Relaxed structures from a DFT study of the Frank partial of vacancy type in Si (Fd-3m)

They can include metastable forms and reference structures, such as a clean host or a free molecule. Learned potentials proposed many of the starting structures, and made any amorphous part.

A clean dipole's atoms and cell (Si308), relaxed in r2SCAN:
308
Lattice="20.4438 -20.381 -1.9204 19.4045 20.381 1.914 0 0 7.6996" pbc="T T T"
Si 31.684 -7.121 -0.158
Si 9.852 -3.379 -0.061
Si 25.441 -1.318 -0.055
Si 18.327 -17.541 0.005
Si 20.611 -16.818 0.005
Si 20.691 -14.451 0.005
Si 22.95 -13.704 0.005
Si 16.271 -13.415 0.004
Si 22.995 -11.339 0.009
Si 16.303 -11.057 0.003
Si 25.226 -10.525 0.009
Si 18.56 -10.443 0.004
Si 11.906 -9.884 0.01
Si 25.268 -8.16 0.022
Si 18.585 -8.102 0.004
Si 11.922 -7.531 0.023
Si 20.815 -7.412 0.009
Si 27.46 -7.208 0.03
Si 14.187 -6.972 0.01
Si 7.519 -6.301 -0.003
Si 33.823 -5.98 -0.047
Si 20.865 -5.075 0.03
Si 14.231 -4.63 0.009
Si 16.509 -4.131 0.018
Si 7.585 -3.931 -0.009
Si 33.817 -3.522 0.024
Si 3.18 -2.845 0.013
Si 36.132 -2.73 0.019
Si 23.202 -2.037 -0.021
Si 16.582 -1.823 0.026
Si 18.801 -1.116 0.018
Si 3.38 -0.455 0.021
Si 36.301 -0.316 0.006
Si 27.484 -4.852 0.15
Si 23.085 -4.359 0.059
Si 29.323 -3.348 0.645
Si 26.75 4.693 1.846
Si 11.244 10.813 1.848
Si 21.732 -17.625 1.93
Si 17.243 -16.69 1.93
Si 24.072 -14.492 1.927
Si 17.323 -14.31 1.929
Si 26.315 -13.666 1.923
Si 19.586 -13.643 1.93
Si 19.628 -11.287 1.93
Si 26.355 -11.278 1.928
Si 12.982 -10.772 1.927
Si 21.868 -10.575 1.931
Si 28.522 -10.252 1.921
Si 15.239 -10.185 1.929
Si 21.88 -8.232 1.933
Si 28.58 -7.884 1.949
Si 15.263 -7.837 1.931
Si 24.091 -7.484 1.936
Si 17.528 -7.274 1.934
Si 8.585 -7.193 1.923
Si 10.84 -6.595 1.926
Si 30.675 -6.647 1.887
Si 17.577 -4.95 1.937
Si 19.802 -4.261 1.948
Si 10.88 -4.215 1.929
Si 13.162 -3.755 1.931
Si 4.305 -3.663 1.931
Si 6.599 -2.974 1.928
Si 19.897 -1.933 1.911
Si 13.152 -1.413 1.926
Si 22.117 -1.223 1.897
Si 15.48 -1.015 1.927
Si 6.88 -0.551 1.927
Si 4.615 0.309 1.931
Si 37.543 0.442 1.913
Si 28.835 0.616 1.918
Si 22.232 1.103 1.895
Si 15.765 1.256 1.916
Si 24.446 1.804 1.877
Si 17.949 2.017 1.92
Si 4.728 2.714 1.926
Si 11.715 3.243 1.912
Si 7.014 3.524 1.923
Si 33.365 4 1.929
Si 24.498 4.124 1.89
Si 17.98 4.341 1.912
Si 13.587 4.762 1.908
Si 20.176 5.076 1.911
Si 7.013 5.95 1.921
Si 33.419 6.365 1.915
Si 26.769 7.033 1.873
Si 9.15 7.066 1.915
Si 13.526 7.082 1.9
Si 20.143 7.414 1.909
Si 29.031 7.597 1.88
Si 15.683 8.112 1.911
Si 22.372 8.116 1.908
Si 9.211 9.468 1.911
Si 29.043 9.949 1.897
Si 15.698 10.477 1.915
Si 22.383 10.459 1.91
Si 24.638 11.098 1.907
Si 17.925 11.315 1.913
Si 24.666 13.456 1.91
Si 17.949 13.682 1.921
Si 20.214 14.439 1.919
Si 20.29 16.805 1.935
Si 24.126 -5.163 2.006
Si 32.734 -2.812 2.037
Si 26.29 -2.061 1.99
Si 32.904 -0.236 1.993
Si 31.11 3.445 1.956
Si 26.304 -4.356 2.085
Si 30.724 -4.277 2.3
Si 28.542 -1.658 2.309
Si 31.024 1.152 2.583
Si 27.68 1.58 3.739
Si 11.905 -9.882 3.84
Si 11.921 -7.528 3.831
Si 31.829 -7.359 3.776
Si 14.187 -6.97 3.849
Si 7.521 -6.301 3.849
Si 16.606 -1.82 3.821
Si 18.837 -1.118 3.833
Si 3.365 -0.453 3.837
Si 1.116 0.37 3.845
Si 34.23 0.567 3.833
Si 25.434 1.019 3.831
Si 18.996 1.205 3.839
Si 12.443 1.761 3.849
Si 21.206 1.918 3.836
Si 14.747 2.01 3.844
Si 34.379 3.011 3.833
Si 3.578 3.514 3.846
Si 27.787 3.89 3.785
Si 10.324 3.964 3.838
Si 14.796 4.288 3.838
Si 21.235 4.252 3.831
Si 30.048 4.442 3.813
Si 23.451 4.945 3.825
Si 16.936 5.137 3.838
Si 10.293 6.401 3.835
Si 30.084 6.768 3.824
Si 23.452 7.28 3.828
Si 32.363 7.258 3.84
Si 16.85 7.452 3.836
Si 12.347 7.712 3.798
Si 25.708 7.878 3.817
Si 19.059 8.225 3.835
Si 12.399 10.096 3.764
Si 25.717 10.23 3.828
Si 19.061 10.567 3.838
Si 27.977 10.822 3.833
Si 14.533 11.217 3.823
Si 21.303 11.294 3.836
Si 14.526 13.632 3.821
Si 21.34 13.651 3.841
Si 23.609 14.341 3.838
Si 16.786 14.459 3.832
Si 19.33 19.987 3.835
Si 18.322 -17.542 3.861
Si 20.608 -16.828 3.859
Si 20.683 -14.464 3.855
Si 22.939 -13.727 3.854
Si 16.274 -13.415 3.853
Si 22.972 -11.369 3.855
Si 16.305 -11.057 3.855
Si 25.196 -10.581 3.853
Si 18.562 -10.444 3.858
Si 25.183 -8.239 3.856
Si 18.591 -8.104 3.863
Si 20.822 -7.415 3.867
Si 27.346 -7.351 3.858
Si 33.86 -6.029 3.872
Si 20.847 -5.08 3.882
Si 14.236 -4.627 3.853
Si 23.053 -4.354 3.909
Si 16.516 -4.128 3.855
Si 7.585 -3.932 3.864
Si 9.852 -3.381 3.918
Si 3.175 -2.844 3.851
Si 36.158 -2.748 3.906
Si 23.064 -2.029 3.872
Si 25.237 -1.276 3.879
Si 12.154 -0.551 3.91
Si 36.409 -0.34 3.858
Si 8.028 0.24 3.903
Si 8.174 2.747 3.858
Si 16.827 16.841 3.867
Si 19.136 17.601 3.853
Si 27.476 -5.054 4.016
Si 33.846 -3.554 3.97
Si 29.779 -4.634 4.547
Si 9.95 -1.086 4.542
Si 28.686 -1.586 4.905
Si 31.035 1.189 5.045
Si 30.458 -6.708 5.538
Si 28.823 0.652 5.545
Si 26.487 -2.078 5.671
Si 32.963 -0.104 5.729
Si 31.114 3.467 5.68
Si 26.75 4.685 5.741
Si 13.503 7.128 5.742
Si 11.317 10.661 5.734
Si 21.736 -17.628 5.785
Si 17.222 -16.696 5.784
Si 24.064 -14.502 5.782
Si 17.318 -14.314 5.78
Si 26.303 -13.687 5.78
Si 19.584 -13.645 5.78
Si 19.634 -11.287 5.782
Si 26.323 -11.311 5.781
Si 12.967 -10.763 5.774
Si 21.876 -10.572 5.783
Si 28.48 -10.321 5.774
Si 15.23 -10.188 5.778
Si 21.9 -8.227 5.793
Si 28.488 -7.988 5.771
Si 15.249 -7.838 5.779
Si 24.118 -7.473 5.798
Si 17.514 -7.27 5.782
Si 8.589 -7.191 5.773
Si 10.872 -6.696 5.777
Si 24.13 -5.147 5.832
Si 17.567 -4.944 5.79
Si 10.92 -4.366 5.779
Si 19.794 -4.261 5.805
Si 13.175 -3.77 5.779
Si 4.279 -3.67 5.779
Si 6.557 -2.963 5.777
Si 32.669 -2.524 5.846
Si 19.842 -1.93 5.792
Si 13.309 -1.432 5.771
Si 22.057 -1.221 5.803
Si 15.596 -1.038 5.769
Si 6.726 -0.514 5.774
Si 4.513 0.327 5.775
Si 37.55 0.443 5.797
Si 22.228 1.104 5.779
Si 15.78 1.243 5.762
Si 24.445 1.812 5.782
Si 17.956 2.017 5.761
Si 4.711 2.725 5.774
Si 11.72 3.264 5.764
Si 7 3.539 5.771
Si 33.376 3.986 5.756
Si 24.493 4.129 5.761
Si 17.986 4.34 5.76
Si 13.578 4.799 5.754
Si 20.181 5.075 5.755
Si 7.006 5.958 5.77
Si 33.426 6.356 5.764
Si 26.77 7.027 5.754
Si 9.148 7.061 5.762
Si 20.147 7.413 5.756
Si 29.031 7.593 5.771
Si 15.675 8.124 5.754
Si 22.375 8.115 5.752
Si 9.212 9.456 5.765
Si 29.043 9.947 5.767
Si 15.685 10.489 5.751
Si 22.386 10.458 5.757
Si 24.639 11.099 5.751
Si 17.916 11.321 5.758
Si 24.668 13.456 5.761
Si 17.936 13.689 5.759
Si 20.205 14.442 5.761
Si 20.283 16.807 5.773
Si 26.313 -4.348 5.886
Si 30.265 -2.91 6.09
Si 9.952 -1.085 7.012
Si 12.16 -0.551 7.636
Si 8.025 0.24 7.647
Si 27.86 1.417 7.602
Si 27.826 3.773 7.639
Si 1.14 0.368 7.718
Si 34.068 0.603 7.73
Si 25.554 0.979 7.675
Si 18.972 1.205 7.693
Si 12.449 1.762 7.683
Si 21.172 1.928 7.688
Si 14.754 2.014 7.681
Si 8.172 2.748 7.685
Si 34.34 3.024 7.707
Si 3.577 3.508 7.705
Si 10.322 3.964 7.692
Si 14.795 4.293 7.675
Si 21.224 4.26 7.684
Si 30.088 4.28 7.668
Si 23.436 4.96 7.679
Si 16.936 5.139 7.683
Si 10.293 6.402 7.689
Si 30.108 6.659 7.677
Si 23.442 7.291 7.68
Si 32.36 7.254 7.685
Si 16.847 7.456 7.68
Si 12.357 7.694 7.689
Si 25.693 7.901 7.666
Si 19.06 8.223 7.681
Si 12.426 10.069 7.683
Si 25.71 10.244 7.677
Si 19.057 10.566 7.682
Si 27.968 10.837 7.682
Si 14.556 11.195 7.691
Si 21.3 11.29 7.683
Si 14.581 13.6 7.698
Si 21.329 13.647 7.687
Si 23.598 14.333 7.686
Si 16.818 14.458 7.698
Si 16.87 16.841 7.732
Si 19.165 17.604 7.711
Si 19.351 19.99 7.709
